Relaxed structures from a DFT study of a free-standing (0001) film of 4 cation layers cut from wurtzite (P63mc) GaN; 2×2 cell, with 3 × (F⁻ added on the positive face and H⁺ added on the negative face) per 35 Å² cell

They can include metastable forms, forms that only their symmetry keeps from distorting, and reference structures, such as a clean host or a free molecule. Many lattices were held, and may come from another functional. Learned potentials proposed many of the starting structures, and made any amorphous part.

A film (3 F, 16 Ga, 3 H and 16 N atoms), relaxed in r2SCAN+rVV10:
38
Lattice="6.3693 0 0 3.1847 5.516 0 0 0 24.8" pbc="T T F"
H 3.189 1.865 7.023
H 4.767 4.591 7.031
H 7.976 4.599 7.031
N 3.189 1.845 8.043
N 6.376 1.848 7.99
N 4.782 4.604 8.051
N 7.962 4.609 8.051
Ga 1.534 0.965 8.631
Ga 4.847 0.97 8.632
Ga 6.374 3.609 8.637
Ga 3.185 3.683 8.676
N 1.611 0.919 10.588
N 4.774 0.936 10.588
N 3.179 3.683 10.594
N 6.373 3.694 10.596
Ga 6.384 1.841 11.223
Ga 4.777 4.605 11.242
Ga 7.957 4.625 11.242
Ga 3.187 1.838 11.262
N 3.188 1.849 13.214
N 6.409 1.835 13.173
N 4.751 4.58 13.182
N 7.959 4.643 13.182
Ga 6.374 3.684 13.767
Ga 1.615 0.889 13.858
Ga 4.807 0.969 13.858
Ga 3.143 3.688 13.862
N 6.375 3.689 15.684
N 1.648 0.811 15.817
N 4.858 1.038 15.818
N 3.06 3.703 15.821
Ga 6.518 1.911 16.377
Ga 4.763 4.453 16.377
Ga 7.842 4.705 16.375
Ga 3.187 1.851 16.586
F 3.543 0.004 17.775
F 7.787 2.463 17.777
F 4.619 3.083 17.777

A film (3 F, 16 Ga, 3 H and 16 N atoms), relaxed in r2SCAN+rVV10:
38
Lattice="6.3693 0 0 3.1847 5.516 0 0 0 24.8" pbc="T T F"
H 3.203 1.784 7.029
H 4.776 4.524 7.029
H 7.999 4.52 7.022
N 3.206 1.766 8.049
N 6.392 1.774 7.988
N 4.796 4.531 8.05
N 7.98 4.531 8.042
Ga 1.547 0.89 8.636
Ga 4.867 0.888 8.629
Ga 6.39 3.538 8.628
Ga 3.201 3.608 8.675
N 1.62 0.849 10.596
N 4.801 0.844 10.587
N 3.197 3.604 10.594
N 6.389 3.628 10.586
Ga 3.218 1.755 11.244
Ga 6.39 1.786 11.223
Ga 4.795 4.528 11.243
Ga 7.973 4.535 11.259
N 3.235 1.749 13.184
N 6.398 1.81 13.173
N 4.761 4.518 13.184
N 7.983 4.53 13.213
Ga 1.611 0.855 13.769
Ga 4.846 0.856 13.859
Ga 3.183 3.572 13.864
Ga 6.366 3.648 13.86
N 1.615 0.855 15.687
N 4.931 0.867 15.818
N 3.152 3.494 15.823
N 6.313 3.717 15.819
Ga 3.23 1.618 16.374
Ga 6.517 1.869 16.378
Ga 4.653 4.591 16.376
Ga 7.98 4.533 16.593
F 3.387 0.24 17.775
F 7.629 2.695 17.778
F 3.395 5.154 17.776
